Relaxed structures from a DFT study of an O vacancy near the interface of Al2O3 on Al0.25Ga0.75N(0001)

They can include metastable forms and reference structures, such as a clean host or a free molecule. Learned potentials proposed many of the starting structures, and made any amorphous part.

A periodic cell (Al142Ga112H8N150O157, charge +2), relaxed in HSE06:
569
Lattice="11.037 11.47 0 -11.92 11.47 0 -0.3357 -0.4538 23.5157" pbc="T T T"
N -8.425 12.352 0.011
N -6.339 14.651 0.045
N 2.533 3.99 0.13
N -3.618 5.501 0.082
N 3.059 12.377 0.057
N 5.143 14.661 0.06
N 2.088 15.482 0.134
N -0.971 16.275 0.138
N -4.079 16.97 0.079
N 0.354 21.557 0.054
N 0.355 1.67 0.214
N -0.518 4.756 0.174
N 4.7 6.29 0.216
N -4.541 8.599 0.167
N 6.888 8.594 0.179
N -7.524 9.328 0.248
N 3.899 9.33 0.218
N 0.816 10.142 0.186
N -0.081 13.172 0.229
N -3.191 13.873 0.161
N 8.28 13.863 0.168
N 4.274 17.774 0.211
N 1.719 7.081 0.287
N -1.422 7.872 0.31
N -2.335 10.919 0.301
N 9.103 10.92 0.325
N -5.375 11.632 0.307
N 6.079 11.636 0.326
N 1.29 18.557 0.286
N -1.897 19.321 0.325
Al -6.743 12.925 0.727
Ga -9.739 13.639 0.733
Ga -4.568 15.193 0.7
Ga 6.917 15.191 0.709
Ga -1.003 2.984 0.785
Ga 1.227 5.247 0.829
Ga -1.877 6.016 0.805
Ga -4.934 6.778 0.781
Al 3.468 7.573 0.848
Al 5.631 9.835 0.844
Ga -8.914 10.619 0.752
Ga 2.593 10.652 0.826
Al 4.74 12.944 0.758
Ga 1.742 13.67 0.755
Ga -1.446 14.49 0.772
Ga -7.602 15.931 0.779
Ga 3.881 15.949 0.779
Ga 0.78 16.736 0.822
Ga -2.356 17.481 0.821
Ga -5.391 18.234 0.787
Ga -0.098 19.823 0.85
Ga -0.971 22.8 0.808
Ga 0.356 8.356 0.882
Ga -2.798 9.096 0.887
Ga 8.643 9.095 0.896
Al -5.805 9.835 0.852
Ga -0.534 11.38 0.872
Al -3.626 12.182 0.865
Al 7.831 12.183 0.89
Al 3.041 19.051 0.852
N -0.969 2.96 2.731
N 4.311 4.489 2.734
N -4.955 6.804 2.733
N 6.512 6.799 2.74
N 3.39 7.564 2.736
N -5.818 9.892 2.738
N 5.64 9.889 2.737
N -8.932 10.667 2.714
N -3.676 12.152 2.747
N -6.751 12.864 2.669
N 4.728 12.872 2.691
N -9.771 13.635 2.706
N 1.71 13.647 2.723
N -1.409 14.448 2.72
N -4.527 15.198 2.693
N 6.957 15.2 2.698
N 3.872 15.967 2.734
N 2.952 19.034 2.736
N 1.241 5.301 2.777
N -1.863 6.022 2.763
N 0.393 8.313 2.815
N -2.752 9.097 2.809
N 8.708 9.09 2.812
N 2.558 10.678 2.764
N -0.537 11.386 2.792
N 10.94 11.365 2.751
N 7.79 12.149 2.767
N 0.793 16.777 2.769
N -2.317 17.488 2.772
N -0.058 19.778 2.791
Ga -7.612 9.369 3.34
Al 6.052 11.648 3.343
Al -5.417 11.654 3.328
Al -8.479 12.398 3.334
Ga -6.285 14.663 3.323
Ga 5.196 14.672 3.33
Ga 0.363 1.688 3.362
Ga 2.547 3.97 3.354
Ga -0.533 4.745 3.382
Ga -3.644 5.51 3.355
Ga 4.744 6.284 3.356
Al 1.679 7.044 3.387
Ga -1.413 7.812 3.389
Ga -4.524 8.584 3.398
Ga 6.938 8.581 3.405
Ga 3.865 9.361 3.37
Ga 0.807 10.122 3.416
Ga -2.324 10.892 3.404
Ga 9.155 10.886 3.393
Al 3.002 12.414 3.363
Ga -0.079 13.185 3.379
Ga -3.19 13.946 3.353
Ga 8.286 13.939 3.363
Ga 2.106 15.457 3.357
Ga -0.977 16.226 3.389
Ga -4.096 16.976 3.363
Ga 4.31 17.761 3.351
Al 1.234 18.521 3.377
Ga -1.862 19.282 3.383
Ga 0.363 21.584 3.393
N 6.073 11.642 5.245
N -5.398 11.65 5.23
N 0.312 1.716 5.32
N -2.702 2.47 5.321
N 2.542 3.972 5.306
N -0.554 4.703 5.344
N -3.668 5.545 5.31
N -6.685 6.317 5.309
N 4.787 6.313 5.316
N 1.664 7.033 5.284
N -1.444 7.84 5.339
N -4.49 8.565 5.35
N -7.639 9.387 5.291
N 3.836 9.382 5.316
N -10.655 10.125 5.34
N 9.167 10.835 5.346
N -8.515 12.365 5.253
N 2.962 12.372 5.274
N -0.129 13.201 5.33
N -3.14 13.949 5.313
N -6.278 14.685 5.281
N 5.2 14.685 5.286
N 2.101 15.452 5.307
N -0.996 16.182 5.347
N -4.115 17.016 5.317
N 1.22 18.508 5.275
N -1.89 19.311 5.335
N 6.98 8.562 5.358
N 0.825 10.129 5.358
N -2.309 10.843 5.352
Ga 2.096 2.188 5.945
Al -0.978 2.952 5.941
Ga -4.066 3.733 5.911
Ga 4.317 4.505 5.894
Ga 1.221 5.25 5.947
Ga -1.874 6.025 5.914
Al -4.95 6.809 5.899
Al 6.523 6.806 5.912
Ga -8.052 7.584 5.908
Ga 3.425 7.578 5.928
Ga 0.349 8.327 5.937
Al -2.746 9.088 5.925
Al 8.727 9.083 5.931
Ga -5.848 9.871 5.901
Ga 5.628 9.865 5.924
Al -8.929 10.628 5.914
Al 2.552 10.633 5.934
Ga 7.838 12.143 5.924
Ga -3.638 12.156 5.919
Ga -6.743 12.899 5.891
Ga 4.736 12.899 5.906
Al -1.421 14.435 5.949
Ga -4.508 15.205 5.917
Ga 3.877 15.98 5.891
Ga -2.321 17.5 5.922
Ga -0.098 19.797 5.934
Ga -0.093 -0.088 5.957
Ga -0.531 11.395 5.962
Ga 1.656 13.67 5.953
Ga 0.778 16.729 5.952
N 4.264 4.496 7.84
N -4.947 6.81 7.789
N 6.524 6.806 7.803
N -2.725 9.104 7.821
N 8.745 9.095 7.83
N -8.911 10.601 7.816
N 2.569 10.607 7.836
N -6.755 12.918 7.845
N 3.829 15.967 7.834
N -0.061 -0.059 7.918
N 2.06 2.224 7.931
N -0.984 2.899 7.856
N -4.044 3.698 7.864
N 1.248 5.223 7.928
N -1.86 6.01 7.859
N -8.047 7.622 7.864
N 3.424 7.617 7.884
N 0.353 8.314 7.889
N -5.894 9.88 7.852
N 5.579 9.871 7.874
N -0.494 11.425 7.92
N -3.636 12.184 7.877
N 7.836 12.168 7.885
N 4.721 12.913 7.859
N 1.62 13.703 7.929
N -1.424 14.383 7.861
N -4.486 15.174 7.872
N 0.809 16.7 7.93
N -2.306 17.486 7.865
N -0.095 19.784 7.885
Al -2.737 2.443 8.445
Ga -3.643 5.52 8.439
Ga -6.723 6.3 8.402
Ga 4.752 6.297 8.422
Ga -4.519 8.623 8.416
Ga 6.956 8.614 8.441
Ga -6.295 14.708 8.436
Ga 5.184 14.704 8.433
Al 0.326 1.68 8.525
Al 2.567 3.972 8.478
Ga -0.57 4.711 8.485
Ga 1.674 7.044 8.515
Ga -1.419 7.798 8.477
Al -7.62 9.375 8.458
Al 3.851 9.372 8.48
Ga -10.667 10.091 8.525
Ga 0.811 10.096 8.528
Ga -2.284 10.898 8.476
Ga 9.189 10.881 8.494
Ga -5.415 11.664 8.489
Ga 6.056 11.655 8.506
Ga -8.513 12.381 8.486
Ga 2.955 12.394 8.508
Al -0.11 13.171 8.531
Al -3.173 13.925 8.457
Al 2.13 15.446 8.478
Ga -1.014 16.197 8.504
Ga -4.082 16.997 8.464
Ga 1.238 18.525 8.505
Ga -1.864 19.265 8.502
N -2.715 2.462 10.333
N -6.707 6.279 10.326
N 4.754 6.277 10.347
N -3.145 13.947 10.344
N 2.634 3.983 10.404
N -3.672 5.533 10.39
N -1.415 7.766 10.429
N -4.534 8.703 10.355
N 6.93 8.689 10.38
N -7.616 9.405 10.36
N 3.841 9.4 10.383
N -2.258 10.899 10.421
N 9.207 10.878 10.446
N -6.324 14.746 10.378
N 5.164 14.737 10.374
N 2.212 15.456 10.392
N -4.113 17.013 10.415
N 0.301 1.672 10.484
N -0.611 4.685 10.467
N 1.676 7.007 10.506
N -10.619 10.041 10.493
N 0.85 10.043 10.499
N -5.449 11.675 10.453
N 6.013 11.663 10.476
N -8.529 12.342 10.457
N 2.928 12.363 10.481
N -0.134 13.17 10.484
N -1.045 16.181 10.479
N 1.257 18.499 10.485
N -1.857 19.235 10.452
Ga -4.076 3.716 10.898
Ga 1.21 5.184 10.919
Ga -4.971 6.869 10.92
Ga -2.723 9.125 10.944
Ga -4.518 15.194 10.907
Ga 0.792 16.673 10.894
Ga 2.105 2.197 10.985
Al -1.036 2.914 11.007
Al 4.371 4.562 10.992
Ga 6.492 6.86 10.957
Ga -7.979 7.592 10.967
Ga 3.479 7.584 10.993
Ga 8.739 9.1 10.994
Al -5.879 9.91 10.971
Al 5.585 9.893 10.995
Ga -3.633 12.163 11.048
Ga -6.78 12.98 11.011
Ga 4.683 12.981 11.023
Al -1.462 14.416 11.032
Al 3.944 16.032 10.973
Ga -1.941 6.012 11.084
Ga 0.335 8.257 11.129
Al -8.915 10.59 11.097
Al 2.551 10.606 11.11
Ga -0.496 11.314 11.132
Ga 7.834 12.149 11.051
Ga 1.649 13.706 11.053
Ga -0.1 19.724 11.141
Ga -11.982 11.265 11.165
Ga -2.387 17.49 11.171
H -3.593 12.168 12.589
H 7.872 12.211 12.593
O 6.541 7.318 12.732
O -4.854 7.351 12.688
O -6.139 9.9 12.718
O 5.306 9.867 12.739
O -4.588 14.862 12.747
O 4.303 16.226 12.741
O 0.724 16.454 12.73
O 1.022 4.942 12.787
O 3.789 7.439 12.818
O -7.581 7.464 12.776
O -2.371 9.01 12.78
O -7.143 13.476 12.837
O 4.32 13.501 12.85
O 6.916 14.88 12.75
O -7.237 16.226 12.769
O -2.894 20.409 12.818
O 1.948 2.333 12.918
O -1.067 2.928 12.857
O -2.462 6.158 12.937
O -8.876 10.768 12.905
O 2.593 10.822 12.911
O -1.507 14.462 12.863
O -0.221 10.803 12.951
O 1.451 13.888 12.989
O -2.942 17.591 13.006
O -0.213 19.331 13.045
O -0.695 22.146 12.968
O 0.214 7.889 13.063
Al 0.592 3.335 13.529
Al -3.314 7.725 13.486
Al -6.234 14.87 13.609
Al 5.264 14.867 13.614
Al -3.82 19.105 13.551
Al -6.145 8.279 13.66
Al 5.268 8.256 13.705
Al -3.153 14.364 13.73
Al 0.087 15.016 13.655
Al -2.727 2.854 13.753
Al 0.79 6.376 13.81
Al -7.299 10.709 13.836
Al 4.16 10.714 13.831
Al 3.573 17.491 13.8
Al 0.41 17.841 13.788
Al 3.926 6.005 13.852
Al -0.867 9.323 13.859
Al -1.382 20.62 13.933
Al -8.545 13.567 13.966
Al 2.909 13.652 13.98
Al -10.341 11.093 14.153
Al 1.148 11.247 14.161
Al -2.169 5.731 14.626
O -3.246 12.806 14.613
O 8.244 12.769 14.632
O -0.814 16.872 14.61
O -4.518 8.589 14.695
O 1.995 17.638 14.655
O 2.317 6.136 14.757
O 6.915 8.549 14.757
O -6.393 11.877 14.824
O 5.08 11.869 14.813
O -7.791 14.965 14.839
Al -2.592 17.208 14.788
O -0.404 5.571 14.858
O -6.273 6.716 14.878
O 5.05 6.76 14.943
O -7.206 9.276 14.868
O 4.185 9.292 14.878
O 3.749 15.01 14.852
O 0.429 0.788 14.969
O -2.413 4.022 15.029
O -1.993 7.579 14.964
O -2.034 10.242 15.045
O -8.837 12.131 15.005
O 2.634 12.203 15.008
O -0.027 12.323 15.04
O -2.901 15.458 15.045
O -2.355 19.094 14.992
O 0.721 9.732 15.086
O 9.444 10.179 15.084
O -5.255 14.422 15.086
O 6.3 14.416 15.081
O 0.288 21.102 15.13
Al 9.718 11.885 15.195
Al -1.774 11.972 15.243
O 0.905 3.276 15.27
Al 6.59 12.546 15.429
Al -4.907 12.626 15.43
O 0.403 14.852 15.393
O -4.416 17.349 15.525
Al -3.561 9.682 15.732
O -3.772 5.924 15.771
Al 7.977 9.531 15.821
Al 6.466 7.24 16.025
Al -4.964 7.287 16.008
Al -3.965 4.158 16.21
Al 0.101 4.532 16.212
Al -4.419 15.641 16.172
Al -0.57 16.236 16.323
O 7.248 11.006 16.385
O -4.218 11.125 16.37
Al -7.429 12.21 16.367
Al 4.045 12.225 16.356
Al 1.92 17.809 16.428
Al 0.59 1.796 16.515
Al 2.309 6.337 16.543
Al 0.104 13.432 16.549
Al -7.465 9.021 16.561
Al 3.951 9.02 16.565
Al -7.551 15.295 16.578
Al 3.936 15.334 16.6
O -1.141 1.213 16.731
Al -2.046 7.667 16.747
O -8.972 8.094 16.718
O 2.373 8.108 16.74
Al 0.917 9.221 16.737
O -1.608 12.754 16.79
O -2.186 17.191 16.83
Al 0.525 20.556 16.779
O 0.31 17.608 16.888
Al -2.312 18.966 16.914
O 7.94 8.18 16.984
O -3.611 8.393 16.957
O -5.803 12.84 17.047
O 5.698 12.801 17.021
O 0.671 5.934 17.117
O -8.126 13.721 17.15
O 3.384 13.748 17.142
O -6.198 7.91 17.209
O 5.226 7.944 17.235
O -0.789 8.858 17.18
O -5.988 15.892 17.223
O 3.264 5.065 17.274
O -7.508 10.647 17.303
O 3.875 10.656 17.301
O 5.531 15.855 17.27
O 2.858 16.591 17.293
O -1.141 20.257 17.31
O -0.137 3.326 17.474
O -0.659 14.897 17.539
O -2.831 3.746 17.589
O -3.437 15.189 17.657
Al -1.809 2.321 17.89
Al 6.71 11.747 17.915
Al -4.773 11.8 17.929
O -10.431 12.693 17.947
Al -2.31 13.881 17.941
O -1.785 6.457 17.98
O 1.069 12.826 17.981
O -9.916 9.775 18.361
O 1.421 9.828 18.385
O 8.047 12.587 18.596
Al -2.84 16.732 18.56
O -3.431 12.583 18.651
Al -2.452 5.016 18.772
Al -0.006 6.339 18.808
Al 2.827 13.734 18.816
Al -6.406 7.58 18.948
Al -1.051 9.388 18.888
Al -8.565 13.695 18.863
O -2.212 18.628 18.884
Al 4.994 7.597 18.97
Al -5.996 16.027 19.04
Al -1.674 20.65 19.006
O -5.531 10.684 19.069
O 5.864 10.719 19.079
Al -10.41 11.344 19.101
Al 1.119 11.468 19.135
Al 5.411 16.001 19.105
O 2.126 3.531 19.21
O 1.857 6.51 19.223
O -2.705 9.987 19.184
O 8.642 10.031 19.2
Al -7.362 10.558 19.224
Al 4.046 10.57 19.23
O 1.657 15.079 19.213
O -1.093 22.362 19.221
Al 3.019 5.137 19.266
O 4.685 5.906 19.288
O -7.725 8.729 19.259
O 3.643 8.742 19.269
O -0.591 11.034 19.263
Al -0.174 14.878 19.333
Al 2.479 16.703 19.261
O 4.212 17.388 19.315
O -0.919 2.03 19.431
Al 0.318 3.284 19.354
O -0.76 4.783 19.424
O 1.243 18.038 19.364
O -0.061 8.023 19.458
Al 1.814 8.302 19.482
O -8.495 11.982 19.464
O 2.93 12.013 19.467
O -1.385 13.587 19.483
O -7.121 14.696 19.528
O -1.274 16.347 19.468
Al 1.508 19.835 19.534
Al 9.377 11.835 19.556
Al -2.074 11.93 19.589
O 4.326 14.656 19.551
O -4.377 16.596 19.583
O -3.974 5.015 19.65
Al -4.298 9.577 19.668
Al 7.071 9.619 19.732
Al -0.633 18.058 19.705
O -4.945 7.994 19.762
O 6.424 8.043 19.819
O -0.319 19.896 19.974
O -10.317 11.111 21.007
O 1.131 11.235 21.104
O 0.549 3.444 21.227
O 3.057 4.997 21.172
O -7.468 10.524 21.186
O 3.913 10.521 21.189
O -5.2 13.483 21.22
O 6.271 13.489 21.235
O 0.1 15.032 21.218
O 2.604 16.521 21.182
O -9.415 8.588 21.346
O 1.848 8.648 21.269
O -2.617 12 21.299
O 8.823 11.996 21.276
O -4.134 9.63 21.442
O -8.493 13.662 21.414
O -6.13 16.158 21.442
O 5.346 16.152 21.45
O -2.512 3.747 21.475
O -0.685 6.16 21.532
O 7.202 9.686 21.498
Al -8.723 11.832 21.547
O 2.967 13.691 21.457
Al -6.681 14.336 21.466
Al 4.784 14.334 21.473
O -2.987 15.247 21.489
Al -4.336 16.527 21.532
O -1.139 17.758 21.461
Al -3.873 5.029 21.6
O -3.411 6.837 21.57
O -6.622 7.564 21.577
O 4.732 7.556 21.576
O -1.277 9.207 21.558
Al 2.749 11.886 21.616
O -3.946 18.33 21.606
O -1.928 20.665 21.603
Al 0.033 20.98 21.623
Al -4.807 7.981 21.738
Al 2.239 3.524 21.768
Al -0.843 4.443 21.786
Al 6.569 8.004 21.756
Al 0.498 9.711 21.845
Al -3.588 13.519 21.789
Al 7.888 13.505 21.792
Al 1.791 15.045 21.769
Al -1.336 15.944 21.75
Al 4.452 5.801 21.873
Al -7.791 8.917 21.901
Al 3.546 8.903 21.856
Al 4.028 17.295 21.863
Al -1.746 7.404 21.978
Al -2.646 10.37 21.996
Al 8.723 10.394 22.023
Al -2.328 18.934 22.014
H 0.01 1.21 22.71
H -0.424 12.691 22.726
H 1.289 6.625 22.786
H -5.691 11.164 22.799
H 5.775 11.171 22.818
H 0.927 18.123 22.782
